Relaxed structures: Fr2AgGaF6

In Fr2AgGaF6, a fraction x of the Fr atoms was replaced by Cs. Every composition used one cell of 10 atoms with 2 of these sites, and the atoms and the lattice relaxed.

FrCsAgGaF6 (F-43m), relaxed in PBEsol:
{"group": "F-43m", "cell": {"a": 8.804}, "sites": [["Ag", "4a", 0, 0, 0], ["Cs", "4c", 0.25, 0.25, 0.25], ["F", "24f", 0, 0, 0.2818], ["Fr", "4d", 0.25, 0.25, 0.75], ["Ga", "4b", 0, 0, 0.5]]}

FrCsAgGaF6 (F-43m), relaxed in r2SCAN+D3(BJ)-ATM:
{"group": "F-43m", "cell": {"a": 8.819}, "sites": [["Ag", "4a", 0, 0, 0], ["Cs", "4c", 0.25, 0.25, 0.25], ["F", "24f", 0, 0, 0.2833], ["Fr", "4d", 0.25, 0.25, 0.75], ["Ga", "4b", 0, 0, 0.5]]}

Cs2AgGaF6 (Fm-3m), relaxed in r2SCAN:
{"group": "Fm-3m", "cell": {"a": 8.793}, "sites": [["Ag", "4a", 0, 0, 0], ["Cs", "8c", 0.25, 0.25, 0.25], ["F", "24e", 0, 0, 0.2827], ["Ga", "4b", 0, 0, 0.5]]}

Cs2AgGaF6 (Fm-3m), relaxed in PBEsol:
{"group": "Fm-3m", "cell": {"a": 8.756}, "sites": [["Ag", "4a", 0, 0, 0], ["Cs", "8c", 0.25, 0.25, 0.25], ["F", "24e", 0, 0, 0.2809], ["Ga", "4b", 0, 0, 0.5]]}

Cs2AgGaF6 (Fm-3m), relaxed in r2SCAN+D3(BJ)-ATM:
{"group": "Fm-3m", "cell": {"a": 8.765}, "sites": [["Ag", "4a", 0, 0, 0], ["Cs", "8c", 0.25, 0.25, 0.25], ["F", "24e", 0, 0, 0.2823], ["Ga", "4b", 0, 0, 0.5]]}
